Relaxed structures: Ibam Ba2ZnAs2(110) on Fd-3m Si(111)

2 cells of Ba2ZnAs2(110) on 8 of Si(111), with [001] along [1-21]; the film is strained by +1.8% and +1.7% in the plane and −1.1% along its normal. The learned potential PET-MAD placed the film on the substrate, for up to three pairs of terminations. DFT then relaxed up to 6 Å on each side of the interface, with the rest of the substrate held and the rest of the film rigid, and the same atoms of each slab alone.

The interface (32 As, 32 Ba, 8 H, 128 Si and 16 Zn atoms), relaxed in r2SCAN+rVV10:
216
Lattice="0 6.6516 0 -15.3612 0 0 0 0 64" pbc="T T F"
H -15.35 0.006 7.297
H -11.509 0.006 7.297
H -7.669 0.006 7.297
H -3.829 0.006 7.297
H -13.43 3.332 7.297
H -9.589 3.332 7.297
H -5.749 3.332 7.297
H -1.909 3.332 7.297
Si -15.352 0.004 8.79
Si -11.512 0.004 8.79
Si -7.672 0.004 8.79
Si -3.832 0.004 8.79
Si -13.432 3.33 8.79
Si -9.592 3.33 8.79
Si -5.752 3.33 8.79
Si -1.911 3.33 8.79
Si -13.433 1.111 9.546
Si -9.593 1.111 9.546
Si -5.753 1.111 9.546
Si -1.913 1.111 9.546
Si -15.354 4.437 9.546
Si -11.513 4.437 9.546
Si -7.673 4.437 9.546
Si -3.833 4.437 9.546
Si -13.432 1.112 11.896
Si -9.591 1.112 11.896
Si -5.751 1.112 11.896
Si -1.911 1.112 11.896
Si -15.352 4.438 11.896
Si -11.512 4.438 11.896
Si -7.671 4.438 11.896
Si -3.831 4.438 11.896
Si -15.352 2.22 12.675
Si -11.511 2.22 12.675
Si -7.671 2.22 12.675
Si -3.831 2.22 12.675
Si -13.431 5.546 12.675
Si -9.591 5.546 12.675
Si -5.751 5.546 12.675
Si -1.911 5.546 12.675
Si -11.521 2.217 15.022
Si -7.681 2.217 15.022
Si -3.84 2.217 15.022
Si 0 2.217 15.022
Si -13.441 5.543 15.022
Si -9.601 5.543 15.022
Si -5.76 5.543 15.022
Si -1.92 5.543 15.022
Si -11.521 0 15.806
Si -7.681 0 15.806
Si -3.84 0 15.806
Si 0 0 15.806
Si -13.441 3.326 15.806
Si -9.601 3.326 15.806
Si -5.76 3.326 15.806
Si -1.92 3.326 15.806
Si -11.521 0 18.157
Si -7.681 0 18.157
Si -3.84 0 18.157
Si 0 0 18.157
Si -13.441 3.326 18.157
Si -9.601 3.326 18.157
Si -5.76 3.326 18.157
Si -1.92 3.326 18.157
Si -13.441 1.109 18.941
Si -9.601 1.109 18.941
Si -5.76 1.109 18.941
Si -1.92 1.109 18.941
Si -11.521 4.434 18.941
Si -7.681 4.434 18.941
Si -3.84 4.434 18.941
Si 0 4.434 18.941
Si -13.441 1.109 21.293
Si -9.601 1.109 21.293
Si -5.76 1.109 21.293
Si -1.92 1.109 21.293
Si -11.521 4.434 21.293
Si -7.681 4.434 21.293
Si -3.84 4.434 21.293
Si 0 4.434 21.293
Si -11.521 2.217 22.077
Si -7.681 2.217 22.077
Si -3.84 2.217 22.077
Si 0 2.217 22.077
Si -13.441 5.543 22.077
Si -9.601 5.543 22.077
Si -5.76 5.543 22.077
Si -1.92 5.543 22.077
Si -11.521 2.217 24.429
Si -7.681 2.217 24.429
Si -3.84 2.217 24.429
Si 0 2.217 24.429
Si -13.441 5.543 24.429
Si -9.601 5.543 24.429
Si -5.76 5.543 24.429
Si -1.92 5.543 24.429
Si -11.521 0 25.212
Si -7.681 0 25.212
Si -3.84 0 25.212
Si 0 0 25.212
Si -13.441 3.326 25.212
Si -9.601 3.326 25.212
Si -5.76 3.326 25.212
Si -1.92 3.326 25.212
Si 0.002 0.022 27.545
Si -5.766 3.359 27.546
Si -11.464 0.008 27.575
Si -7.685 0.031 27.57
Si -3.835 0.006 27.591
Si -13.427 3.344 27.567
Si -9.638 3.335 27.589
Si -1.926 3.34 27.568
Si -13.415 1.1 28.275
Si -5.763 1.15 28.319
Si -15.357 4.457 28.307
Si -7.696 4.454 28.31
Si -9.57 1.139 28.443
Si -1.896 1.134 28.38
Si -3.858 4.431 28.388
Si -11.541 4.468 28.421
Si -13.416 1.045 30.622
Si -5.723 1.172 30.675
Si -0.132 2.122 30.706
Si -7.793 4.431 30.685
Si -0.075 4.466 30.663
Si -2.105 0.972 30.797
Si -9.619 1.108 30.833
Si -3.785 4.248 30.792
Si -11.556 4.435 30.801
Si -5.729 5.474 30.765
Si -11.569 2.189 31.578
Si -7.655 2.274 31.632
Si -1.957 5.44 31.644
Si -9.632 5.548 31.657
Si -13.535 5.552 31.655
Si -3.888 2.108 31.826
Ba -14.17 2.614 33.502
Ba -6.78 6.223 33.622
As -7.131 2.82 33.982
As -13.822 5.921 34.039
Ba -10.39 3.575 34.344
Ba -2.123 6.095 34.878
As -1.36 2.761 35.521
As -9.217 6.132 35.755
Zn -8.053 1.577 35.937
Zn -14.813 4.429 35.979
Zn -14.93 1.225 36.235
Zn -7.348 4.544 36.212
As -5.149 5.904 36.452
Ba -4.601 2.666 36.627
As -12.906 2.788 36.613
Ba -12.187 6.252 36.996
As -0.092 6.092 37.821
As -7.765 2.859 37.976
Ba -0.192 2.934 38.717
Ba -7.872 6.259 38.717
Ba -10.887 2.913 39.386
Ba -3.206 6.239 39.386
As -3.301 2.932 40.196
As -10.982 6.258 40.196
Ba -6.596 2.933 41.093
Ba -14.277 6.259 41.093
As -13.54 2.896 41.522
As -5.86 6.221 41.522
Zn -11.615 1.251 42.088
Zn -3.95 1.267 42.072
Zn -11.631 4.593 42.072
Zn -3.934 4.576 42.088
As -9.705 2.949 42.634
As -2.025 6.275 42.634
Ba -1.29 2.911 43.067
Ba -8.971 6.237 43.067
As -4.589 2.913 43.962
As -12.27 6.238 43.962
Ba -12.361 2.934 44.772
Ba -4.681 6.259 44.772
Ba -7.696 2.913 45.441
Ba -0.015 6.239 45.441
As -0.11 2.932 46.251
As -7.79 6.258 46.251
Ba -3.405 2.933 47.148
Ba -11.085 6.259 47.148
As -10.349 2.896 47.577
As -2.668 6.221 47.577
Zn -8.424 1.251 48.143
Zn -0.759 1.267 48.126
Zn -8.44 4.593 48.126
Zn -0.743 4.576 48.143
As -6.514 2.949 48.689
As -14.194 6.275 48.689
Ba -13.46 2.911 49.122
Ba -5.78 6.237 49.122
As -1.397 2.913 50.017
As -9.078 6.238 50.017
Ba -9.17 2.934 50.827
Ba -1.489 6.259 50.827
Ba -4.504 2.913 51.496
Ba -12.185 6.239 51.496
As -12.267 2.921 52.271
As -4.586 6.246 52.271
Ba -0.294 2.923 53.336
Ba -7.974 6.249 53.336
As -7.197 2.916 53.687
As -14.878 6.242 53.687
Zn -5.268 1.197 54.116
Zn -12.95 1.319 54.113
Zn -12.949 4.522 54.116
Zn -5.27 4.645 54.113
As -3.393 2.921 54.701
As -11.073 6.247 54.701
Ba -10.352 2.917 55.131
Ba -2.671 6.243 55.131
As -13.516 2.921 56.029
As -5.835 6.247 56.029
Ba -5.851 2.926 56.685
Ba -13.532 6.252 56.685

The strained slab of Ibam Ba2ZnAs2(110) alone (32 As, 32 Ba and 16 Zn atoms), relaxed in r2SCAN+rVV10:
80
Lattice="0 6.6516 0 -15.3612 0 0 0 0 38.4" pbc="T T F"
Ba -14.14 2.972 7.624
Ba -6.46 6.3 7.624
As -6.486 2.975 8.273
As -14.167 6.301 8.273
Ba -9.642 2.974 9.194
Ba -1.962 6.299 9.194
As -1.251 2.974 9.605
As -8.932 6.3 9.606
Zn -14.735 1.262 10.184
Zn -7.054 1.361 10.181
Zn -7.054 4.589 10.183
Zn -14.734 4.686 10.181
As -12.785 2.974 10.618
As -5.104 6.3 10.618
Ba -4.357 2.972 10.941
Ba -12.038 6.297 10.942
As -7.734 2.974 12.041
As -0.053 6.299 12.041
Ba -0.135 2.98 12.811
Ba -7.815 6.306 12.811
Ba -10.83 2.96 13.48
Ba -3.15 6.286 13.48
As -3.245 2.979 14.29
As -10.925 6.305 14.29
Ba -6.539 2.979 15.187
Ba -14.22 6.305 15.187
As -13.483 2.942 15.616
As -5.803 6.268 15.616
Zn -11.558 1.297 16.182
Zn -3.894 1.313 16.166
Zn -11.574 4.639 16.166
Zn -3.878 4.623 16.182
As -9.649 2.996 16.728
As -1.968 6.322 16.728
Ba -1.234 2.957 17.161
Ba -8.914 6.283 17.161
As -4.532 2.959 18.056
As -12.213 6.285 18.056
Ba -12.305 2.98 18.866
Ba -4.624 6.306 18.866
Ba -7.639 2.96 19.535
Ba -15.319 6.286 19.535
As -0.053 2.979 20.345
As -7.734 6.305 20.345
Ba -3.348 2.979 21.242
Ba -11.028 6.305 21.242
As -10.292 2.942 21.671
As -2.611 6.268 21.671
Zn -8.367 1.297 22.237
Zn -0.702 1.313 22.22
Zn -8.383 4.639 22.22
Zn -0.686 4.623 22.237
As -6.457 2.996 22.783
As -14.138 6.322 22.783
Ba -13.403 2.957 23.216
Ba -5.723 6.283 23.216
As -1.341 2.959 24.111
As -9.021 6.285 24.111
Ba -9.113 2.98 24.921
Ba -1.433 6.306 24.921
Ba -4.448 2.96 25.59
Ba -12.128 6.286 25.59
As -12.21 2.967 26.365
As -4.529 6.293 26.365
Ba -0.237 2.969 27.43
Ba -7.918 6.295 27.43
As -7.14 2.963 27.781
As -14.821 6.289 27.781
Zn -5.212 1.243 28.21
Zn -12.894 1.366 28.207
Zn -12.892 4.569 28.21
Zn -5.213 4.692 28.207
As -3.336 2.967 28.795
As -11.017 6.293 28.795
Ba -10.295 2.964 29.225
Ba -2.615 6.29 29.225
As -13.459 2.968 30.123
As -5.779 6.294 30.123
Ba -5.794 2.973 30.779
Ba -13.475 6.299 30.779
